Relaxed point defects in TiCd2O4 (Pbam)

Each is one defect in a periodic cell, named by the atoms that it adds and removes. Nearby atoms may have rearranged, and its site needn't be the most stable one. Unless it was free, the lattice is the bulk crystal's, which may come from another functional.

One O vacancy (Cd24O47Ti12), relaxed in r2SCAN:
83
Lattice="5.4685 0 9.1854 0 0 18.3708 -5.4685 -9.9645 0" pbc="T T T"
Ti -5.364 -9.912 3.064
O -3.469 -6.781 3.071
Ti -2.639 -5.022 3.079
O 0.723 -1.837 3.093
O -1.481 -5.392 4.531
O -4.26 -9.523 4.579
Cd -2.43 -8.227 4.582
Cd -0.302 -3.226 4.603
O -3.428 -6.81 6.097
O 0.706 -1.803 6.124
Cd -2.434 -8.193 7.639
Cd 2.409 -1.677 7.621
O -4.239 -9.531 7.669
O -1.497 -5.424 7.681
O 1.503 -4.594 7.731
Cd -0.288 -3.232 7.66
O 4.253 -0.455 7.67
Cd 0.376 -6.739 7.754
Ti -5.392 -9.909 9.185
O -0.747 -8.189 9.185
O -3.469 -6.777 9.185
Ti -2.597 -5.037 9.185
Ti 2.727 -4.753 9.185
O 3.469 -3.088 9.185
O 0.729 -1.828 9.185
Ti 5.355 -0.071 9.185
Cd 0.376 -6.739 10.617
O 1.503 -4.594 10.639
O -4.239 -9.531 10.702
Cd -2.434 -8.193 10.732
O -1.497 -5.424 10.69
Cd -0.288 -3.232 10.711
Cd 2.409 -1.677 10.75
O 4.253 -0.455 10.701
O -0.709 -8.143 12.221
O 3.427 -3.152 12.213
O 0.706 -1.803 12.247
O -3.428 -6.81 12.273
O -4.26 -9.523 13.792
Cd -2.43 -8.227 13.789
Cd 0.294 -6.755 13.762
O -1.481 -5.392 13.84
O 1.529 -4.549 13.785
Cd -0.302 -3.226 13.768
Cd 2.434 -1.754 13.765
O 4.223 -0.41 13.811
Ti -5.364 -9.912 15.306
O -0.748 -8.119 15.338
O -3.469 -6.781 15.3
Ti -2.639 -5.022 15.291
Ti 2.63 -4.942 15.315
O 3.479 -3.178 15.315
O 0.723 -1.837 15.277
Ti 5.346 -0.015 15.324
O -4.239 -9.593 16.811
Cd 0.302 -6.72 16.832
O 1.503 -4.568 16.789
Cd -0.276 -3.202 16.807
Cd 2.444 -1.739 16.844
O 4.244 -0.406 16.839
O -1.543 -5.417 16.877
Cd -2.508 -8.11 16.96
O -0.666 -8.124 18.371
O 3.433 -3.158 18.371
O 0.723 -1.856 18.371
Cd -2.508 -8.11 19.781
O -4.239 -9.593 19.93
Cd 0.302 -6.72 19.91
O -1.543 -5.417 19.864
Cd -0.276 -3.202 19.934
Cd 2.444 -1.739 19.898
O 4.244 -0.406 19.903
O 1.503 -4.568 19.952
O -0.748 -8.119 21.403
Ti 2.63 -4.942 21.427
O 3.479 -3.178 21.427
Ti 5.346 -0.015 21.418
O 4.223 -0.41 22.93
Cd 0.294 -6.755 22.979
O 1.529 -4.549 22.957
Cd 2.434 -1.754 22.976
O -0.709 -8.143 24.52
O 3.427 -3.152 24.529
